Relaxed structures: TiPd2Sn

In TiPd2Sn, every Ti atom was replaced by Nb or Hf. Each began in the structure of TiPd2Sn, and the atoms and the lattice relaxed within its symmetry.

TiPd2Sn (Fm-3m), relaxed in WC (GPAW):
{"group": "Fm-3m", "cell": {"a": 6.389}, "sites": [["Pd", "8c", 0.25, 0.25, 0.25], ["Sn", "4b", 0, 0, 0.5], ["Ti", "4a", 0, 0, 0]]}

TiPd2Sn (Fm-3m), relaxed in vdW-DF3-opt2 (Quantum ESPRESSO):
{"group": "Fm-3m", "cell": {"a": 6.419}, "sites": [["Pd", "8c", 0.25, 0.25, 0.25], ["Sn", "4b", 0, 0, 0.5], ["Ti", "4a", 0, 0, 0]]}

TiPd2Sn (Fm-3m), relaxed in TPSS (VASP):
{"group": "Fm-3m", "cell": {"a": 6.42}, "sites": [["Pd", "8c", 0.25, 0.25, 0.25], ["Sn", "4b", 0, 0, 0.5], ["Ti", "4a", 0, 0, 0]]}

NbPd2Sn (Fm-3m), unstable to distortion according to a learned potential, relaxed in PBEsol (VASP):
{"group": "Fm-3m", "cell": {"a": 6.444}, "sites": [["Nb", "4a", 0, 0, 0], ["Pd", "8c", 0.25, 0.25, 0.25], ["Sn", "4b", 0, 0, 0.5]]}

NbPd2Sn (Fm-3m), unstable to distortion according to a learned potential, relaxed in WC (GPAW):
{"group": "Fm-3m", "cell": {"a": 6.455}, "sites": [["Nb", "4a", 0, 0, 0], ["Pd", "8c", 0.25, 0.25, 0.25], ["Sn", "4b", 0, 0, 0.5]]}

NbPd2Sn (Fm-3m), unstable to distortion according to a learned potential, relaxed in vdW-DF3-opt2 (Quantum ESPRESSO):
{"group": "Fm-3m", "cell": {"a": 6.487}, "sites": [["Nb", "4a", 0, 0, 0], ["Pd", "8c", 0.25, 0.25, 0.25], ["Sn", "4b", 0, 0, 0.5]]}

NbPd2Sn (Fm-3m), unstable to distortion according to a learned potential, relaxed in TPSS (VASP):
{"group": "Fm-3m", "cell": {"a": 6.486}, "sites": [["Nb", "4a", 0, 0, 0], ["Pd", "8c", 0.25, 0.25, 0.25], ["Sn", "4b", 0, 0, 0.5]]}

HfPd2Sn (Fm-3m), relaxed in WC (GPAW):
{"group": "Fm-3m", "cell": {"a": 6.532}, "sites": [["Hf", "4a", 0, 0, 0], ["Pd", "8c", 0.25, 0.25, 0.25], ["Sn", "4b", 0, 0, 0.5]]}

HfPd2Sn (Fm-3m), relaxed in vdW-DF3-opt2 (Quantum ESPRESSO):
{"group": "Fm-3m", "cell": {"a": 6.555}, "sites": [["Hf", "4a", 0, 0, 0], ["Pd", "8c", 0.25, 0.25, 0.25], ["Sn", "4b", 0, 0, 0.5]]}

HfPd2Sn (Fm-3m), relaxed in TPSS (VASP):
{"group": "Fm-3m", "cell": {"a": 6.556}, "sites": [["Hf", "4a", 0, 0, 0], ["Pd", "8c", 0.25, 0.25, 0.25], ["Sn", "4b", 0, 0, 0.5]]}

HfPd2Sn (Fm-3m), held on the lattice of TiPd2Sn, relaxed in r2SCAN (VASP):
{"group": "Fm-3m", "cell": {"a": 6.426}, "sites": [["Hf", "4a", 0, 0, 0], ["Pd", "8c", 0.25, 0.25, 0.25], ["Sn", "4b", 0, 0, 0.5]]}

HfPd2Sn (Fm-3m), held on the lattice of TiPd2Sn, relaxed in PBEsol (VASP):
{"group": "Fm-3m", "cell": {"a": 6.38}, "sites": [["Hf", "4a", 0, 0, 0], ["Pd", "8c", 0.25, 0.25, 0.25], ["Sn", "4b", 0, 0, 0.5]]}

HfPd2Sn (Fm-3m), held on the lattice of TiPd2Sn, relaxed in WC (GPAW):
{"group": "Fm-3m", "cell": {"a": 6.389}, "sites": [["Hf", "4a", 0, 0, 0], ["Pd", "8c", 0.25, 0.25, 0.25], ["Sn", "4b", 0, 0, 0.5]]}

HfPd2Sn (Fm-3m), held on the lattice of TiPd2Sn, relaxed in vdW-DF3-opt2 (Quantum ESPRESSO):
{"group": "Fm-3m", "cell": {"a": 6.419}, "sites": [["Hf", "4a", 0, 0, 0], ["Pd", "8c", 0.25, 0.25, 0.25], ["Sn", "4b", 0, 0, 0.5]]}

HfPd2Sn (Fm-3m), held on the lattice of TiPd2Sn, relaxed in TPSS (VASP):
{"group": "Fm-3m", "cell": {"a": 6.42}, "sites": [["Hf", "4a", 0, 0, 0], ["Pd", "8c", 0.25, 0.25, 0.25], ["Sn", "4b", 0, 0, 0.5]]}
